Relaxed surfaces of Pt3GeSi3Ga2 (Pcca)

Miller indices refer to the conventional cell with roughly a = 5.8 Å, b = 16.8 Å, c = 5.8 Å. A slab's termination, or an adsorbate's site, needn't be the most stable one. Unless it was free, the lattice is the bulk crystal's, which may come from another functional.

A (010) slab (8 Ga, 4 Ge, 12 Pt and 12 Si atoms), relaxed in r2SCAN with the first 14 atoms held:
36
Lattice="5.9169 0 0 0 5.9156 0 0 0 29.4132" pbc="T T F"
Pt 2.958 1.479 11.266
Pt 0 4.437 11.266
Ga 5.028 0.589 12.759
Ga 0.889 2.369 12.759
Ga 3.848 3.547 12.759
Ga 2.069 5.327 12.759
Pt 2.958 1.479 14.206
Pt 0 4.437 14.206
Si 4.438 0.011 15.489
Si 1.479 2.947 15.489
Si 4.438 2.969 15.489
Si 1.479 5.905 15.489
Pt 0 1.479 16.773
Pt 2.958 4.437 16.773
Ge 1.479 0.001 7.091
Ge 1.48 2.959 7.091
Ge 4.438 2.957 7.091
Ge 4.437 5.914 7.091
Pt 0 1.479 8.772
Pt 2.958 4.437 8.772
Si 4.443 0.004 9.996
Si 1.474 2.954 9.996
Si 4.433 2.962 9.996
Si 1.484 5.911 9.996
Ga 3.855 0.582 18.249
Ga 2.062 2.376 18.249
Ga 5.02 3.539 18.249
Ga 0.897 5.334 18.249
Pt 0 1.479 19.699
Pt 2.958 4.437 19.699
Si 4.434 0.004 21.021
Si 1.483 2.954 21.021
Si 4.442 2.962 21.021
Si 1.475 5.912 21.021
Pt 2.958 1.479 22.129
Pt 0 4.437 22.129

A (010) slab (8 Ga, 4 Ge, 12 Pt and 12 Si atoms), relaxed in r2SCAN with the first 16 atoms held:
36
Lattice="5.9169 0 0 0 5.9156 0 0 0 29.4856" pbc="T T F"
Ga 3.848 0.589 12.571
Ga 2.069 2.369 12.571
Ga 5.028 3.547 12.571
Ga 0.889 5.327 12.571
Pt 0 1.479 14.063
Pt 2.958 4.437 14.063
Si 4.432 0.006 15.306
Si 1.485 2.952 15.306
Si 4.444 2.964 15.306
Si 1.473 5.91 15.306
Pt 2.958 1.479 16.654
Pt 0 4.437 16.654
Ge 1.479 0.001 18.219
Ge 1.479 2.959 18.219
Ge 4.438 2.957 18.219
Ge 4.438 5.915 18.219
Ga 4.918 0.478 7.085
Ga 0.999 2.48 7.085
Ga 3.957 3.435 7.085
Ga 1.96 5.438 7.085
Pt 2.958 1.479 8.493
Pt 0 4.437 8.493
Si 4.435 0.012 9.815
Si 1.482 2.946 9.815
Si 4.44 2.969 9.815
Si 1.477 5.904 9.815
Pt 0 1.479 11.122
Pt 2.958 4.437 11.122
Pt 0 1.479 19.791
Pt 2.958 4.437 19.791
Si 1.479 0 21.161
Si 4.438 0 21.161
Si 1.479 2.957 21.161
Si 4.438 2.958 21.161
Pt 2.958 1.479 22.247
Pt 0 4.437 22.247

A (121) slab (24 Ga, 12 Ge, 36 Pt and 36 Si atoms), relaxed in r2SCAN:
108
Lattice="8.3669 0 0 0.0019 18.7309 0 0 0 26.0175" pbc="T T F"
Ga 3.055 10.345 7.093
Ga 0.663 9.47 7.251
Si 1.11 6.721 8.003
Si 5.274 6.739 8.065
Ga 5.29 9.469 8.071
Si 3.122 12.463 8.349
Ge 3.155 3.282 8.393
Ge 7.328 3.275 8.397
Pt 3.191 7.838 8.415
Pt 7.38 7.813 8.401
Si 7.288 12.654 8.578
Ga 3.119 15.255 8.939
Pt 1.07 13.65 9.003
Pt 5.158 13.657 9.026
Si 1.039 18.528 9.036
Si 5.218 18.533 9.037
Pt 1.064 4.602 9.116
Pt 5.241 4.6 9.133
Pt 7.28 10.467 9.487
Pt 7.309 0.938 9.563
Pt 3.127 0.965 9.554
Si 3.156 5.788 9.685
Si 7.334 5.768 9.697
Pt 3.086 10.375 9.824
Ga 1.064 8.77 9.91
Ga 7.305 14.858 9.976
Si 1.021 11.561 10.111
Si 5.171 11.561 10.137
Pt 1.075 16.402 10.089
Pt 5.176 16.406 10.083
Ge 1.036 2.32 10.258
Ge 5.226 2.324 10.279
Si 3.124 17.547 10.722
Si 7.31 17.473 10.684
Ga 4.037 8.244 10.937
Ga 6.527 8.252 10.894
Ga 4.391 14.149 11.426
Ga 1.847 14.165 11.408
Si 1.064 4.922 11.56
Si 5.239 4.916 11.6
Si 7.296 10.719 11.963
Ge 3.147 1.441 12.101
Ge 7.321 1.443 12.098
Pt 3.158 6.049 12.105
Pt 7.328 6.018 12.125
Ga 1.054 7.71 12.124
Si 3.138 10.729 12.202
Ga 7.299 13.628 12.339
Pt 0.989 11.931 12.501
Si 1.051 16.574 12.517
Si 5.212 16.597 12.503
Pt 5.257 11.898 12.566
Pt 1.057 2.818 12.837
Pt 5.233 2.824 12.882
Pt 7.32 17.776 13.136
Pt 3.129 17.781 13.18
Si 3.136 4.026 13.5
Si 7.341 4.003 13.514
Pt 3.198 8.669 13.516
Pt 7.296 8.701 13.452
Ga 5.254 6.972 13.678
Si 1.048 9.87 13.816
Ge 1.037 0.427 13.917
Ge 5.23 0.425 13.919
Ga 3.132 12.889 13.894
Pt 1.028 14.551 13.913
Pt 5.225 14.581 13.893
Si 5.257 9.88 14.055
Si 7.314 15.683 14.417
Si 3.122 15.677 14.457
Ga 2.339 6.434 14.61
Ga 8.162 6.451 14.591
Ga 6.026 12.348 15.124
Ga 0.149 12.356 15.081
Si 1.062 3.053 15.295
Si 5.243 3.127 15.334
Ge 7.327 18.275 15.738
Ge 3.15 18.279 15.759
Pt 3.111 4.198 15.928
Pt 7.377 4.194 15.935
Si 3.165 9.038 15.907
Si 7.382 9.039 15.881
Ga 5.248 5.742 16.041
Ga 3.122 11.83 16.107
Pt 1.101 10.224 16.193
Si 1.03 14.811 16.332
Si 5.219 14.832 16.32
Pt 1.058 0.904 16.463
Pt 5.242 0.931 16.455
Pt 5.273 10.132 16.531
Pt 3.122 15.997 16.902
Pt 7.312 16 16.884
Si 3.147 2.071 16.981
Si 7.335 2.066 16.981
Pt 3.117 6.949 17.015
Pt 7.395 6.942 16.992
Ga 1.068 5.344 17.079
Si 5.265 7.945 17.44
Pt 0.996 12.761 17.603
Pt 5.173 12.786 17.617
Ge 1.031 17.318 17.625
Ge 5.225 17.324 17.621
Si 1.065 8.137 17.668
Ga 7.263 11.131 17.946
Si 3.077 13.879 18.015
Si 7.279 13.861 17.953
Ga 3.523 11.13 18.767
Ga 1.131 10.255 18.925

A (111) slab (24 Ga, 12 Ge, 36 Pt and 36 Si atoms), relaxed in r2SCAN:
108
Lattice="8.3669 0 0 4.1844 17.2726 0 0 0 25.7791" pbc="T T F"
Ga 2.653 6.245 7.218
Si 5.198 14.936 7.297
Si 9.392 14.925 7.285
Ga 8.538 5.664 7.369
Pt 7.296 16.145 7.624
Pt 11.477 16.182 7.606
Ge 5.195 0.45 7.731
Ge 1.036 0.461 7.711
Si 3.101 8.659 7.792
Ga 3.107 11.589 7.813
Si 7.282 8.904 8.014
Pt 5.139 9.991 8.194
Pt 9.427 9.996 8.201
Si 1.065 2.866 8.546
Si 5.213 2.826 8.569
Pt 5.174 12.973 8.675
Pt 9.431 12.972 8.68
Pt 3.132 4.115 8.79
Ga 5.214 5.6 8.831
Pt 7.324 4.043 8.887
Ga 7.293 11.41 8.887
Si 7.307 14.154 9.018
Si 11.483 14.237 9.037
Pt 7.307 6.985 9.437
Pt 3.126 6.964 9.753
Si 9.421 8.212 9.763
Si 5.19 8.251 9.797
Ge 7.307 17.115 9.885
Ge 11.493 17.116 9.888
Ga 9.438 5.38 10.086
Pt 1.04 1.257 10.44
Ga 4.385 11.013 10.439
Ga 10.208 11.023 10.431
Pt 5.203 1.235 10.477
Si 7.297 2.504 10.726
Si 3.131 2.57 10.652
Si 9.414 13.645 11.018
Si 5.211 13.666 11.001
Ga 6.547 5.134 11.296
Pt 7.314 14.95 11.344
Ga 4.019 5.157 11.383
Ga 7.313 10.719 11.439
Pt 11.496 14.969 11.381
Si 7.289 7.79 11.802
Si 3.136 7.862 11.994
Pt 9.361 9.084 12.025
Ge 5.231 16.444 11.95
Ge 9.398 16.436 11.971
Pt 5.246 9.09 12.096
Ga 9.419 4.905 12.532
Si 1.049 2.083 12.712
Pt 5.237 11.959 12.742
Si 5.219 2.085 12.752
Pt 9.412 11.938 12.784
Pt 3.137 3.309 12.995
Pt 7.312 3.287 13.037
Si 7.331 13.161 13.027
Si 11.5 13.163 13.067
Ga 3.131 10.341 13.247
Pt 7.303 6.156 13.683
Pt 3.189 6.162 13.754
Si 9.413 7.384 13.785
Ge 7.335 16.083 13.808
Ge 11.503 16.075 13.829
Si 5.261 7.456 13.977
Ga 5.236 4.527 14.34
Pt 1.054 0.277 14.398
Pt 5.235 0.296 14.435
Ga 8.53 10.089 14.396
Ga 6.002 10.112 14.483
Si 3.135 1.601 14.761
Si 7.338 1.581 14.778
Si 5.252 12.742 15.053
Si 9.418 12.676 15.127
Ga 2.342 4.223 15.348
Ga 8.165 4.233 15.34
Pt 7.346 14.011 15.302
Pt 11.509 13.99 15.339
Ga 3.111 9.866 15.693
Ge 5.241 15.402 15.891
Ge 9.426 15.404 15.894
Si 3.128 7.034 16.016
Si 7.359 6.995 15.982
Pt 9.423 8.282 16.026
Pt 5.242 8.261 16.342
Si 1.067 1.01 16.742
Si 5.242 1.092 16.761
Ga 5.256 3.836 16.892
Ga 7.335 9.646 16.948
Pt 5.226 11.203 16.892
Pt 9.417 11.131 16.989
Pt 3.119 2.274 17.099
Pt 7.375 2.274 17.104
Si 3.117 12.381 17.233
Si 7.337 12.42 17.21
Pt 3.122 5.25 17.578
Pt 7.411 5.255 17.585
Si 5.267 6.342 17.765
Ga 1.075 3.657 17.966
Si 9.448 6.587 17.987
Ge 7.355 14.796 18.049
Ge 11.514 14.785 18.068
Pt 5.257 16.337 18.173
Pt 9.438 16.373 18.155
Ga 4.012 9.582 18.41
Si 3.158 0.321 18.494
Si 7.351 0.31 18.482
Ga 9.896 9.001 18.561

A (101) slab (24 Ga, 12 Ge, 36 Pt and 36 Si atoms), relaxed in r2SCAN:
108
Lattice="8.3669 0 0 0 16.7583 0 0 0 26.3459" pbc="T T F"
Ga 3.144 11.19 7.54
Ge 7.319 16.525 7.747
Ge 3.14 16.547 7.771
Si 3.133 2.616 7.902
Si 7.325 2.609 7.929
Ga 2.377 5.97 7.889
Ga 8.181 5.978 7.941
Pt 1.045 1.361 7.983
Pt 5.23 1.359 7.974
Si 3.142 8.36 7.96
Si 7.339 8.443 7.997
Si 3.14 14.048 8.042
Pt 1.072 9.726 8.145
Pt 5.222 9.683 8.076
Pt 1.067 12.761 8.106
Pt 5.22 12.752 8.098
Si 7.329 13.981 8.062
Ga 7.321 11.194 8.535
Pt 3.125 4.15 9.75
Ga 5.22 5.63 9.686
Pt 7.326 4.151 9.766
Si 1.043 2.891 9.884
Si 5.224 2.858 9.865
Si 1.043 8.329 10.038
Si 5.218 8.374 10.024
Ge 1.046 16.695 9.997
Ge 5.237 16.695 10.002
Ga 1.868 11.197 10.107
Ga 4.452 11.175 10.086
Si 5.231 13.916 10.15
Pt 3.139 7.099 10.196
Pt 7.296 7.101 10.151
Si 1.049 13.92 10.161
Pt 3.143 15.211 10.247
Pt 7.323 15.201 10.222
Ga 1.04 5.61 10.796
Ga 7.327 11.149 11.175
Si 3.141 2.976 11.946
Pt 1.041 1.612 11.979
Pt 5.229 1.615 11.996
Si 7.311 2.975 11.957
Pt 1.043 9.666 12.085
Pt 5.223 9.674 12.115
Ge 3.135 0.048 12.233
Ge 7.321 0.037 12.223
Ga 3.968 5.642 12.186
Ga 6.493 5.629 12.174
Si 3.141 8.433 12.206
Si 7.309 8.425 12.163
Pt 1.066 12.613 12.22
Pt 5.224 12.616 12.206
Si 7.329 13.844 12.239
Si 3.144 13.866 12.273
Ga 3.14 11.146 13.046
Ga 1.043 5.613 13.3
Si 1.039 2.893 14.073
Si 5.22 2.915 14.107
Pt 3.117 4.145 14.126
Pt 7.325 4.142 14.14
Si 1.042 8.325 14.14
Ge 1.047 16.71 14.113
Ge 5.229 16.721 14.123
Pt 7.327 7.084 14.231
Si 5.241 8.333 14.183
Ga 0.215 11.117 14.16
Ga 6.056 11.129 14.172
Pt 3.139 7.092 14.261
Pt 7.321 15.143 14.35
Si 1.042 13.782 14.4
Si 5.238 13.784 14.389
Pt 3.142 15.146 14.367
Ga 5.222 5.609 15.171
Ga 3.143 11.148 15.55
Pt 1.04 1.548 16.099
Pt 5.226 1.557 16.124
Pt 1.043 9.659 16.15
Si 3.133 2.838 16.185
Si 7.318 2.842 16.196
Ga 2.314 5.561 16.239
Pt 5.254 9.657 16.195
Ge 3.137 0.064 16.349
Ge 7.313 0.064 16.344
Ga 8.097 5.584 16.26
Si 3.14 8.429 16.308
Si 7.331 8.384 16.322
Si 3.139 13.867 16.461
Si 7.326 13.9 16.481
Pt 1.057 12.608 16.596
Pt 5.223 12.607 16.58
Ga 7.329 11.129 16.66
Ga 5.228 5.564 17.811
Pt 3.115 3.997 18.24
Pt 7.33 4.006 18.248
Pt 3.11 7.032 18.201
Si 1.042 2.71 18.304
Si 5.221 2.778 18.283
Pt 7.327 7.075 18.27
Si 5.211 8.315 18.349
Si 1.041 8.398 18.386
Ga 4.368 10.781 18.405
Si 1.05 14.142 18.443
Si 5.224 14.149 18.416
Pt 3.138 15.398 18.363
Pt 7.319 15.4 18.371
Ga 1.806 10.788 18.457
Ge 1.042 0.212 18.575
Ge 5.231 0.233 18.599
Ga 1.039 5.568 18.806

A (010) slab (16 Ga, 8 Ge, 24 Pt and 24 Si atoms), relaxed in r2SCAN:
72
Lattice="5.9156 0 0 0 11.8339 0 0 0 30.9783" pbc="T T F"
Ge 3.096 1.644 7.231
Ge 5.768 1.642 7.233
Ge 3.105 4.275 7.233
Ge 5.778 4.273 7.231
Pt 1.474 0.102 8.637
Pt 1.484 5.814 8.637
Pt 4.437 8.875 8.801
Pt 4.437 2.958 9.123
Si 0.05 7.367 9.843
Si 2.908 10.384 9.843
Si 2.921 7.375 9.851
Si 0.037 10.376 9.851
Si 0.051 1.393 10.07
Si 2.907 1.405 10.061
Si 0.051 4.512 10.061
Si 2.906 4.524 10.07
Pt 1.479 8.875 11.196
Pt 1.479 2.958 11.325
Pt 4.445 6.01 11.263
Pt 4.429 11.741 11.263
Ga 0.589 6.845 12.71
Ga 3.518 8.004 12.724
Ga 5.355 9.747 12.724
Ga 2.369 10.905 12.71
Ga 0.592 0.856 12.777
Ga 3.558 2.048 12.774
Ga 5.315 3.869 12.774
Ga 2.366 5.061 12.777
Pt 4.439 0.013 14.204
Pt 1.479 2.958 14.206
Pt 4.435 5.904 14.204
Pt 1.479 8.875 14.188
Si 0.016 1.486 15.502
Si 2.965 1.479 15.507
Si 2.942 4.43 15.502
Si 5.908 4.438 15.507
Si 0.008 7.396 15.471
Si 2.974 7.403 15.476
Si 5.9 10.347 15.476
Si 2.95 10.355 15.471
Pt 4.437 2.958 16.791
Pt 1.481 5.93 16.774
Pt 4.437 8.875 16.773
Pt 1.477 11.821 16.774
Ga 3.55 6.773 18.201
Ga 0.6 7.965 18.205
Ga 2.357 9.786 18.205
Ga 5.324 10.978 18.201
Ga 3.547 0.929 18.269
Ga 0.56 2.087 18.255
Ga 2.397 3.83 18.255
Ga 5.327 4.988 18.269
Pt 1.487 0.093 19.715
Pt 1.471 5.824 19.715
Pt 4.437 8.875 19.654
Pt 4.437 2.958 19.783
Si 3.009 7.31 20.908
Si 5.865 7.321 20.917
Si 3.009 10.429 20.917
Si 5.864 10.441 20.908
Si 3.008 1.45 21.135
Si 5.879 1.458 21.128
Si 2.995 4.459 21.128
Si 5.865 4.467 21.135
Pt 1.479 8.875 21.856
Pt 1.479 2.958 22.178
Pt 4.431 6.019 22.342
Pt 4.442 11.731 22.342
Ge 0.138 7.561 23.748
Ge 2.81 7.559 23.745
Ge 0.148 10.192 23.745
Ge 2.82 10.19 23.748
